Relaxed structures from a DFT study of SiH2N(C(CH3)(NCH3))(CH3) adsorbed on Ru(0001)

They can include metastable forms and reference structures, such as a clean host or a free molecule. Learned potentials proposed many of the starting structures, and made any amorphous part.

A slab (C4H11N2Ru64Si), relaxed in rev-vdW-DF2 with the first 32 atoms held:
82
Lattice="10.8425 0 0 -5.4212 9.3898 0 0 0 25" pbc="T T F"
Ru 0 1.565 6
Ru 2.711 1.565 6
Ru 5.421 1.565 6
Ru 8.132 1.565 6
Ru -1.355 3.912 6
Ru 1.355 3.912 6
Ru 4.066 3.912 6
Ru 6.777 3.912 6
Ru -2.711 6.26 6
Ru 0 6.26 6
Ru 2.711 6.26 6
Ru 5.421 6.26 6
Ru -4.066 8.607 6
Ru -1.355 8.607 6
Ru 1.355 8.607 6
Ru 4.066 8.607 6
Ru 1.355 0.783 8.138
Ru 4.066 0.783 8.138
Ru 6.777 0.783 8.138
Ru 9.487 0.783 8.138
Ru 0 3.13 8.138
Ru 2.711 3.13 8.138
Ru 5.421 3.13 8.138
Ru 8.132 3.13 8.138
Ru -1.355 5.477 8.138
Ru 1.355 5.477 8.138
Ru 4.066 5.477 8.138
Ru 6.777 5.477 8.138
Ru -2.711 7.825 8.138
Ru 0 7.825 8.138
Ru 2.711 7.825 8.138
Ru 5.421 7.825 8.138
Ru 6.791 3.91 10.241
Ru 0.006 1.554 10.275
Ru 2.708 1.569 10.263
Ru 5.432 1.57 10.262
Ru 8.137 1.564 10.277
Ru -1.344 3.907 10.278
Ru 1.362 3.909 10.274
Ru 4.072 3.902 10.254
Ru 5.431 6.249 10.264
Ru -2.704 6.261 10.272
Ru 0.01 6.256 10.273
Ru 2.717 6.259 10.268
Ru -4.052 8.601 10.267
Ru -1.348 8.594 10.265
Ru 1.356 8.605 10.275
Ru 4.066 8.599 10.267
Ru 1.327 0.781 12.328
Ru 9.506 0.772 12.32
Ru 0.008 3.12 12.33
Ru 2.695 3.149 12.334
Ru 8.15 3.148 12.322
Ru -1.361 5.455 12.323
Ru 1.38 5.451 12.317
Ru 4.07 5.469 12.331
Ru 6.773 5.468 12.33
Ru -2.741 7.796 12.326
Ru 2.75 7.803 12.319
Ru 5.426 7.816 12.331
Ru 3.989 0.737 12.391
Ru 6.821 0.748 12.387
Ru 5.44 3.178 12.377
Ru 0.02 7.812 12.396
H 3.825 0.53 14.074
Si 5.09 1.785 14.218
N 0.204 7.909 14.516
N 6.609 0.653 14.613
H -1.187 6.344 14.64
H 7.738 2.415 14.823
C -0.354 6.754 15.235
C 0.859 8.807 15.203
H 8.606 0.944 15.316
C 7.628 1.449 15.341
H 0.4 5.956 15.349
H 4.689 2.097 15.639
H -0.762 7.036 16.217
H 7.326 1.653 16.381
C 1.278 8.587 16.631
H 2.361 8.747 16.727
H 1.063 7.572 16.968
H 0.78 9.301 17.307

A slab (C4H11N2Ru64Si), relaxed in rev-vdW-DF2 with the first 32 atoms held:
82
Lattice="10.8425 0 0 -5.4212 9.3898 0 0 0 25" pbc="T T F"
Ru 0 1.565 6
Ru 2.711 1.565 6
Ru 5.421 1.565 6
Ru 8.132 1.565 6
Ru -1.355 3.912 6
Ru 1.355 3.912 6
Ru 4.066 3.912 6
Ru 6.777 3.912 6
Ru -2.711 6.26 6
Ru 0 6.26 6
Ru 2.711 6.26 6
Ru 5.421 6.26 6
Ru -4.066 8.607 6
Ru -1.355 8.607 6
Ru 1.355 8.607 6
Ru 4.066 8.607 6
Ru 1.355 0.783 8.138
Ru 4.066 0.783 8.138
Ru 6.777 0.783 8.138
Ru 9.487 0.783 8.138
Ru 0 3.13 8.138
Ru 2.711 3.13 8.138
Ru 5.421 3.13 8.138
Ru 8.132 3.13 8.138
Ru -1.355 5.477 8.138
Ru 1.355 5.477 8.138
Ru 4.066 5.477 8.138
Ru 6.777 5.477 8.138
Ru -2.711 7.825 8.138
Ru 0 7.825 8.138
Ru 2.711 7.825 8.138
Ru 5.421 7.825 8.138
Ru 0.004 1.558 10.249
Ru 0.003 6.254 10.248
Ru -1.339 8.6 10.25
Ru 1.366 8.612 10.242
Ru 2.707 1.558 10.277
Ru 5.436 1.56 10.27
Ru 8.14 1.563 10.275
Ru -1.359 3.909 10.272
Ru 1.378 3.904 10.268
Ru 4.069 3.916 10.268
Ru 6.775 3.908 10.278
Ru -2.7 6.245 10.261
Ru 2.718 6.255 10.261
Ru 5.427 6.262 10.273
Ru -4.075 8.622 10.275
Ru 4.087 8.608 10.277
Ru 4.08 0.799 12.347
Ru 6.817 0.781 12.325
Ru 9.476 0.766 12.333
Ru 5.427 3.142 12.322
Ru 8.114 3.131 12.33
Ru -0.038 3.151 12.291
Ru -1.346 5.446 12.318
Ru 6.768 5.442 12.329
Ru 1.359 5.511 12.317
Ru 4.061 5.484 12.329
Ru 2.704 7.823 12.326
Ru 5.386 7.825 12.342
Ru 2.71 3.119 12.391
Ru -2.775 7.77 12.373
Ru 0.063 7.796 12.368
Ru 1.375 0.815 12.536
N 1.862 2.186 14.133
H -2.94 7.583 14.056
Si -1.293 8.236 14.223
N 3.672 0.623 14.463
C 2.234 0.886 14.514
H 0.581 3.825 14.525
C 0.958 2.92 15.036
H 4.314 2.496 15.234
H 5.53 1.194 15.281
C 4.464 1.421 15.422
H 0.101 2.32 15.371
H 0.425 0.243 15.534
H -1.153 7.712 15.629
C 1.512 0.24 15.681
H -3.597 8.583 15.785
H 1.536 3.259 15.916
H 4.175 1.176 16.46
H 1.742 0.757 16.631

A slab (C4H11N2Ru64Si), relaxed in rev-vdW-DF2 with the first 32 atoms held:
82
Lattice="10.8425 0 0 -5.4212 9.3898 0 0 0 25" pbc="T T F"
Ru 0 1.565 6
Ru 2.711 1.565 6
Ru 5.421 1.565 6
Ru 8.132 1.565 6
Ru -1.355 3.912 6
Ru 1.355 3.912 6
Ru 4.066 3.912 6
Ru 6.777 3.912 6
Ru -2.711 6.26 6
Ru 0 6.26 6
Ru 2.711 6.26 6
Ru 5.421 6.26 6
Ru -4.066 8.607 6
Ru -1.355 8.607 6
Ru 1.355 8.607 6
Ru 4.066 8.607 6
Ru 1.355 0.783 8.138
Ru 4.066 0.783 8.138
Ru 6.777 0.783 8.138
Ru 9.487 0.783 8.138
Ru 0 3.13 8.138
Ru 2.711 3.13 8.138
Ru 5.421 3.13 8.138
Ru 8.132 3.13 8.138
Ru -1.355 5.477 8.138
Ru 1.355 5.477 8.138
Ru 4.066 5.477 8.138
Ru 6.777 5.477 8.138
Ru -2.711 7.825 8.138
Ru 0 7.825 8.138
Ru 2.711 7.825 8.138
Ru 5.421 7.825 8.138
Ru 1.365 8.611 10.242
Ru 0.01 1.564 10.273
Ru 2.717 1.555 10.274
Ru 5.429 1.56 10.275
Ru 8.139 1.565 10.277
Ru -1.348 3.909 10.274
Ru 1.365 3.906 10.266
Ru 4.067 3.906 10.267
Ru 6.777 3.91 10.275
Ru -2.702 6.247 10.264
Ru -0.001 6.258 10.255
Ru 2.713 6.261 10.263
Ru 5.429 6.262 10.266
Ru -4.067 8.607 10.263
Ru -1.338 8.602 10.261
Ru 4.08 8.6 10.273
Ru 6.806 0.784 12.322
Ru 9.47 0.78 12.321
Ru 5.425 3.148 12.321
Ru 8.134 3.133 12.329
Ru -0.007 3.16 12.317
Ru 2.717 3.17 12.319
Ru -1.344 5.446 12.333
Ru 6.761 5.447 12.328
Ru 1.353 5.48 12.329
Ru 4.064 5.483 12.33
Ru 2.702 7.822 12.327
Ru 5.389 7.804 12.327
Ru 1.36 0.8 12.395
Ru 4.062 0.834 12.385
Ru -2.785 7.772 12.392
Ru 0.058 7.808 12.377
H -3.055 7.733 14.071
Si -1.33 8.208 14.214
N 1.541 0.921 14.517
H 10.329 0.519 14.643
N 3.88 0.7 14.61
H 5.97 0.794 14.813
C 0.263 1.029 15.236
C 2.648 1.039 15.201
C 5.082 1.182 15.334
H -0.042 2.084 15.348
H 5.134 2.281 15.311
H -1.256 7.706 15.635
H 0.3 0.536 16.22
H 5.111 0.817 16.373
C 2.674 1.519 16.626
H 3.342 2.389 16.709
H 1.687 1.828 16.974
H 3.064 0.741 17.302

A slab (C4H11N2Ru64Si), relaxed in rev-vdW-DF2 with the first 32 atoms held:
82
Lattice="10.8425 0 0 -5.4212 9.3898 0 0 0 25" pbc="T T F"
Ru 0 1.565 6
Ru 2.711 1.565 6
Ru 5.421 1.565 6
Ru 8.132 1.565 6
Ru -1.355 3.912 6
Ru 1.355 3.912 6
Ru 4.066 3.912 6
Ru 6.777 3.912 6
Ru -2.711 6.26 6
Ru 0 6.26 6
Ru 2.711 6.26 6
Ru 5.421 6.26 6
Ru -4.066 8.607 6
Ru -1.355 8.607 6
Ru 1.355 8.607 6
Ru 4.066 8.607 6
Ru 1.355 0.783 8.138
Ru 4.066 0.783 8.138
Ru 6.777 0.783 8.138
Ru 9.487 0.783 8.138
Ru 0 3.13 8.138
Ru 2.711 3.13 8.138
Ru 5.421 3.13 8.138
Ru 8.132 3.13 8.138
Ru -1.355 5.477 8.138
Ru 1.355 5.477 8.138
Ru 4.066 5.477 8.138
Ru 6.777 5.477 8.138
Ru -2.711 7.825 8.138
Ru 0 7.825 8.138
Ru 2.711 7.825 8.138
Ru 5.421 7.825 8.138
Ru -0.003 6.269 10.24
Ru 5.435 6.278 10.233
Ru 0.002 1.555 10.274
Ru 2.721 1.574 10.282
Ru 5.43 1.553 10.273
Ru 8.138 1.555 10.266
Ru -1.35 3.906 10.271
Ru 1.371 3.896 10.277
Ru 4.055 3.895 10.267
Ru 6.78 3.905 10.266
Ru 2.72 6.248 10.251
Ru -2.703 6.258 10.255
Ru -4.056 8.607 10.283
Ru -1.354 8.611 10.277
Ru 1.366 8.595 10.281
Ru 4.068 8.601 10.282
Ru 1.351 0.777 12.329
Ru 4.099 0.776 12.322
Ru 6.776 0.787 12.335
Ru 9.489 0.792 12.335
Ru -0.039 3.098 12.338
Ru 5.439 3.118 12.328
Ru 8.121 3.115 12.329
Ru 4.212 5.426 12.313
Ru -1.379 5.493 12.339
Ru 6.777 5.48 12.319
Ru -2.704 7.799 12.322
Ru -0.033 7.849 12.328
Ru 5.455 7.83 12.328
Ru 1.241 5.436 12.356
Ru 2.726 3.156 12.502
Ru 2.713 7.865 12.451
H 0.007 4.702 13.466
Si 2.75 6.006 13.977
H 2.724 7.717 14.23
H 1.58 1.276 14.477
N 2.649 3.073 14.732
H 3.274 1.043 15.009
C 2.384 1.687 15.13
N 2.904 5.28 15.58
C 2.891 3.912 15.727
H 1.99 1.591 16.153
H 2.968 7.194 16.414
C 3.159 6.16 16.727
H 3.674 2.414 17.073
C 3.204 3.401 17.117
H 4.206 6.103 17.066
H 3.901 4.075 17.626
H 2.489 5.933 17.568
H 2.299 3.326 17.742

A slab (C4H11N2Ru64Si), relaxed in rev-vdW-DF2 with the first 32 atoms held:
82
Lattice="10.8425 0 0 -5.4212 9.3898 0 0 0 25" pbc="T T F"
Ru 0 1.565 6
Ru 2.711 1.565 6
Ru 5.421 1.565 6
Ru 8.132 1.565 6
Ru -1.355 3.912 6
Ru 1.355 3.912 6
Ru 4.066 3.912 6
Ru 6.777 3.912 6
Ru -2.711 6.26 6
Ru 0 6.26 6
Ru 2.711 6.26 6
Ru 5.421 6.26 6
Ru -4.066 8.607 6
Ru -1.355 8.607 6
Ru 1.355 8.607 6
Ru 4.066 8.607 6
Ru 1.355 0.783 8.138
Ru 4.066 0.783 8.138
Ru 6.777 0.783 8.138
Ru 9.487 0.783 8.138
Ru 0 3.13 8.138
Ru 2.711 3.13 8.138
Ru 5.421 3.13 8.138
Ru 8.132 3.13 8.138
Ru -1.355 5.477 8.138
Ru 1.355 5.477 8.138
Ru 4.066 5.477 8.138
Ru 6.777 5.477 8.138
Ru -2.711 7.825 8.138
Ru 0 7.825 8.138
Ru 2.711 7.825 8.138
Ru 5.421 7.825 8.138
Ru 0.01 1.564 10.239
Ru 2.726 1.56 10.268
Ru 5.43 1.564 10.28
Ru 8.124 1.566 10.257
Ru -1.353 3.906 10.268
Ru 1.378 3.916 10.251
Ru 4.073 3.907 10.281
Ru 6.798 3.899 10.285
Ru 5.438 6.229 10.26
Ru -2.722 6.263 10.27
Ru 0.006 6.254 10.267
Ru 2.712 6.259 10.264
Ru -4.047 8.602 10.26
Ru -1.359 8.611 10.259
Ru 1.368 8.602 10.274
Ru 4.068 8.585 10.251
Ru 4.092 0.79 12.339
Ru 6.756 0.76 12.33
Ru 9.486 0.755 12.312
Ru 2.733 3.141 12.321
Ru 5.421 3.127 12.335
Ru -0.027 3.163 12.331
Ru 4.05 5.445 12.327
Ru 6.789 5.442 12.34
Ru -1.37 5.542 12.324
Ru 1.36 5.485 12.324
Ru -0.018 7.828 12.329
Ru 2.676 7.813 12.326
Ru 1.339 0.864 12.379
Ru 8.222 3.101 12.426
Ru 5.349 7.749 12.389
Ru -2.677 7.817 12.41
N -1.067 2.678 14.069
H 5.082 7.694 14.074
Si -4.204 8.553 14.2
C 10.012 1.253 14.316
N 0.63 0.911 14.444
H -1.394 4.595 14.881
H 1.463 2.76 15.108
C -1.305 3.556 15.232
H 8.128 0.927 15.325
C 9.188 0.658 15.445
H 2.445 1.32 15.445
C 1.414 1.703 15.414
H 3.834 8.952 15.438
H -3.87 8.123 15.599
H 8.601 3.287 15.747
H -0.474 3.501 15.955
H 9.526 1.015 16.436
H 0.975 1.621 16.424
